Relaxed surfaces of SrYCuS3 (Pnma)

Miller indices refer to the conventional cell with roughly a = 10.2 Å, b = 4.0 Å, c = 13.0 Å. A slab's termination, or an adsorbate's site, needn't be the most stable one. Unless it was free, the lattice is the bulk crystal's, which may come from another functional.

A (101) slab (8 Cu, 24 S, 8 Sr and 8 Y atoms), relaxed in r2SCAN with the first 26 atoms held:
48
Lattice="3.9318 0 0 0 16.5541 0 0 0 32.194" pbc="T T F"
Cu 2.949 14.698 11.982
Cu 0.983 5.674 12.158
S 2.949 0.377 12.62
S 0.983 13.634 12.785
S 0.983 9.298 13.434
Sr 2.949 3.322 13.895
Sr 2.949 11.636 13.866
Y 2.949 7.447 14.017
Y 0.983 15.937 14.286
S 0.983 5.624 14.474
S 0.983 1.81 15.59
Cu 0.983 9.404 15.754
S 2.949 15.072 15.955
S 0.983 11.668 16.239
Cu 2.949 0.782 16.44
S 2.949 8.376 16.604
S 2.949 4.562 17.72
Y 2.949 10.803 17.908
Y 0.983 2.739 18.177
Sr 0.983 6.864 18.299
Sr 0.983 15.104 18.328
S 2.949 0.888 18.76
S 2.949 13.106 19.409
S 0.983 9.809 19.574
Cu 2.949 4.512 20.036
Cu 0.983 12.042 20.212
Cu 0.983 3.167 8.029
S 0.983 5.446 8.322
S 2.949 2.083 8.453
S 2.949 14.675 9.662
Y 2.949 4.486 9.774
Sr 0.983 0.716 10.17
Y 0.983 12.935 10.229
S 2.949 10.995 10.34
Sr 0.983 8.694 10.472
S 2.949 6.789 11.395
S 0.983 3.452 11.598
S 2.949 6.734 20.596
S 0.983 3.397 20.799
Sr 2.949 1.492 21.722
S 0.983 15.745 21.854
Sr 2.949 9.47 22.024
Y 2.949 13.806 21.965
Y 0.983 5.7 22.42
S 0.983 12.066 22.532
S 0.983 8.103 23.741
S 2.949 4.74 23.872
Cu 2.949 7.019 24.165

A (001) slab (8 Cu, 24 S, 8 Sr and 8 Y atoms), relaxed in r2SCAN:
48
Lattice="7.8636 0 0 0 10.2671 0 0 0 28.4331" pbc="T T F"
Sr 4.858 2.733 8.209
Sr 6.857 7.623 8.321
S 6.825 0.723 9.083
S 2.986 0.809 9.174
S 6.837 4.694 9.157
S 2.996 4.622 9.27
S 1.032 7.817 10.087
S 4.85 7.81 10.12
Cu 2.804 2.691 10.503
Cu 6.964 2.685 10.468
Y 0.992 0.134 10.861
Y 4.897 0.088 10.965
Y 1.011 5.265 11.008
Y 4.895 5.296 11.111
Cu 2.932 7.827 11.444
Cu 6.88 7.833 11.427
S 4.957 2.668 11.847
S 0.951 2.672 11.878
S 6.899 9.73 12.738
S 2.925 5.998 12.841
S 6.906 5.999 12.817
S 2.922 9.731 12.752
Sr 2.948 2.379 14.132
Sr 6.888 2.369 14.16
Sr 0.976 7.898 14.273
Sr 4.915 7.888 14.301
S 0.958 4.268 15.617
S 4.939 4.269 15.593
S 0.964 0.537 15.695
S 4.942 0.536 15.681
S 2.906 7.599 16.586
S 6.913 7.595 16.555
Cu 0.983 2.434 17.006
Cu 4.932 2.44 16.989
Y 2.969 4.972 17.322
Y 6.853 5.002 17.425
Y 2.966 10.179 17.468
Y 6.871 10.133 17.572
Cu 5.06 7.576 17.93
Cu 0.899 7.583 17.965
S 3.014 2.458 18.313
S 6.832 2.45 18.346
S 4.868 5.645 19.163
S 1.026 5.573 19.276
S 4.877 9.458 19.259
S 1.039 9.544 19.351
Sr 1.007 2.644 20.112
Sr 3.006 7.534 20.224

A (012) slab (16 Cu, 48 S, 16 Sr and 16 Y atoms), relaxed in r2SCAN:
96
Lattice="10.2671 0 0 0 15.1809 0 0 0 30.174" pbc="T T F"
Cu 7.906 13.18 8.145
S 9.919 14.172 8.315
S 5.996 14.304 8.417
S 7.856 10.949 8.711
Sr 2.196 0.074 9.192
Y 0.129 11.776 9.313
Sr 7.4 8.122 9.438
Y 5.383 12.011 9.4
S 2.72 12.559 9.731
Cu 7.506 4.729 9.884
S 5.557 5.783 10.001
S 0.902 9.252 9.989
S 4.689 9.392 10.059
S 9.327 5.942 10.159
S 7.576 2.555 10.388
Cu 2.735 10.446 10.719
Sr 7.954 14.848 10.676
Sr 2.884 7.122 10.801
Y 5.035 3.354 10.977
Y 10.026 3.583 11.09
Cu 7.877 11.187 11.069
S 2.43 4.129 11.231
S 4.192 0.782 11.477
S 0.509 0.897 11.548
S 9.76 12.33 11.812
S 6.102 12.443 11.89
S 7.832 9.047 12.158
Cu 2.405 2 12.296
Y 0.193 9.728 12.533
Sr 2.341 13.579 12.54
Cu 7.545 2.624 12.74
Sr 7.433 6.165 12.687
Y 5.289 9.95 12.658
S 2.696 10.668 13.118
S 0.947 7.265 13.36
S 4.612 7.38 13.426
S 5.654 3.756 13.499
S 9.323 3.866 13.585
S 7.573 0.433 13.655
Y 4.965 1.121 14.121
Sr 2.789 5.012 14.141
Cu 2.727 8.524 14.139
Y 10.098 1.311 14.246
Sr 7.972 12.687 14.238
Cu 7.856 9.145 14.518
S 2.438 2.077 14.663
S 4.202 13.842 14.921
S 0.518 13.952 14.99
S 9.749 10.3 15.184
S 6.065 10.41 15.253
S 7.83 6.994 15.511
Cu 2.411 15.107 15.656
Y 0.169 7.76 15.928
Sr 2.295 11.564 15.936
Cu 7.54 0.547 16.035
Sr 7.478 4.059 16.033
Y 5.303 7.95 16.053
S 2.694 8.638 16.519
S 0.944 5.205 16.589
S 5.655 1.691 16.748
S 4.613 5.315 16.675
S 9.32 1.806 16.814
S 7.571 13.584 17.056
Cu 2.722 6.447 17.434
Sr 2.834 2.906 17.487
Y 4.978 14.302 17.516
Sr 7.927 10.673 17.634
Y 10.074 14.524 17.641
Cu 7.862 7.071 17.878
S 2.435 0.024 18.016
S 4.165 11.809 18.284
S 0.507 11.922 18.362
S 9.758 8.174 18.626
S 6.075 8.289 18.697
S 7.837 4.942 18.943
Y 0.241 5.488 19.084
Cu 2.39 13.064 19.105
Y 5.232 5.717 19.197
Sr 7.383 1.949 19.373
Sr 2.313 9.404 19.498
Cu 7.532 13.806 19.455
S 2.691 6.516 19.786
S 0.94 3.129 20.015
S 5.578 14.86 20.115
S 4.71 3.288 20.173
S 9.365 15 20.185
Cu 2.762 4.342 20.29
S 7.547 11.693 20.443
Sr 2.867 0.949 20.736
Y 4.884 12.241 20.774
Y 10.138 12.476 20.861
Sr 8.071 8.997 20.981
S 2.411 13.303 21.463
S 4.271 9.948 21.757
S 0.348 10.08 21.859
Cu 2.361 11.072 22.029

A (100) slab (4 Cu, 12 S, 4 Sr and 4 Y atoms), relaxed in r2SCAN with the first 6 atoms held:
24
Lattice="3.9318 0 0 0 12.9855 0 0 0 26.7043" pbc="T T F"
S 0.983 11.562 12.408
S 2.949 4.95 12.834
Y 2.949 9.849 13.181
Y 0.983 3.137 13.524
S 0.983 8.035 13.871
S 2.949 1.423 14.296
S 2.949 1.284 8.005
Y 0.983 2.97 8.499
S 2.949 4.879 9.082
S 2.949 8.786 10.577
Sr 2.949 0.075 10.676
Sr 0.983 6.473 10.919
Cu 0.983 9.806 10.903
S 0.983 2.204 11.026
Cu 2.949 3.594 10.985
Cu 0.983 9.392 15.719
S 2.949 10.782 15.678
Cu 2.949 3.179 15.801
Sr 2.949 6.512 15.785
Sr 0.983 12.911 16.028
S 0.983 4.2 16.128
S 0.983 8.106 17.622
Y 2.949 10.016 18.205
S 0.983 11.702 18.699
